Relaxed structures from a DFT study of the aqueous oxidation of the Si-Ge bond of SiH(SiH3)2-GeH3 (a cluster model of SiGe) by HO2⁻; 3 further explicit waters, multistep oxidation

They can include metastable forms and fragments. Learned potentials proposed many of the starting structures.

The reactants' complex (1 Ge, 17 H, 5 O and 3 Si atoms, charge -1, singlet), relaxed in B3LYP-D4 in a continuum of water:
26
pbc="F F F"
Si -2.316 1.118 1.225
Si -1.335 -0.999 1.365
Si -1.6 -2.179 -0.637
Ge 0.97 -0.835 1.988
O -0.162 0.48 -0.908
O -0.843 1.145 -2.02
O 1.73 -0.709 -2.232
O 3.527 1.173 -1.199
O 1.329 2.364 0.06
H -3.433 1.258 2.204
H -2.912 1.359 -0.119
H -1.348 2.206 1.513
H -2.006 -1.757 2.468
H -0.299 -2.608 -1.209
H -2.388 -3.426 -0.401
H -2.349 -1.395 -1.652
H 1.915 -0.993 0.782
H 1.334 -1.937 3.011
H 1.275 0.526 2.652
H -1.771 1.143 -1.73
H 0.967 -0.294 -1.697
H 1.807 -1.613 -1.894
H 2.839 1.669 -0.698
H 3.007 0.44 -1.601
H 0.71 1.629 -0.288
H 1.351 2.233 1.019

The products' complex (1 Ge, 17 H, 5 O and 3 Si atoms, charge -1, singlet), relaxed in B3LYP-D4 in a continuum of water:
26
pbc="F F F"
Si -0.108 3.163 0.691
Si -0.006 0.963 1.543
Si -2.235 0.291 1.947
Ge -1.391 -0.986 -2.248
O 0.768 -0.049 0.544
O -0.725 -1.76 -0.748
O 2.719 -1.729 1.044
O 1.496 -3.432 -0.857
O 1.78 0.95 -1.698
H -0.804 3.197 -0.626
H -0.865 4.059 1.613
H 1.239 3.769 0.493
H 0.646 1.064 2.892
H -2.886 1.177 2.955
H -3.061 0.354 0.709
H -2.321 -1.105 2.463
H -2.709 -1.724 -2.532
H -0.381 -1.187 -3.393
H -1.613 0.508 -1.957
H 2.026 -2.913 -0.213
H 1.996 -1.043 0.896
H 3.533 -1.307 0.732
H 0.657 -2.917 -0.91
H -0.157 -1.1 -0.236
H 1.015 1.179 -2.245
H 1.385 0.578 -0.857

An intermediate (1 Ge, 17 H, 5 O and 3 Si atoms, charge -1, singlet), relaxed in B3LYP-D4 in a continuum of water:
26
pbc="F F F"
Si -1.987 0.49 -1.246
Si 0.321 0.498 -0.829
Si 1.493 2.464 -1.301
Ge 0.61 -0.11 -3.411
O 1.27 0.814 1.72
O 0.025 0.777 0.961
O 1.674 -1.812 2.262
O -1.828 -0.126 2.684
O -0.78 -2.578 3.182
H -2.281 1.487 -2.314
H -2.885 0.809 -0.096
H -2.415 -0.842 -1.759
H 1.103 -0.751 -0.606
H 2.851 2.179 -1.847
H 0.763 3.233 -2.35
H 1.683 3.391 -0.145
H 0.058 -1.53 -3.816
H 2.115 -0.262 -3.857
H 0.047 0.764 -4.594
H 0.807 -2.155 2.6
H 1.43 -0.15 1.917
H 1.81 -2.266 1.417
H -1.177 0.223 2.017
H -2.682 -0.118 2.226
H -0.787 -2.722 4.14
H -1.238 -1.708 3.045
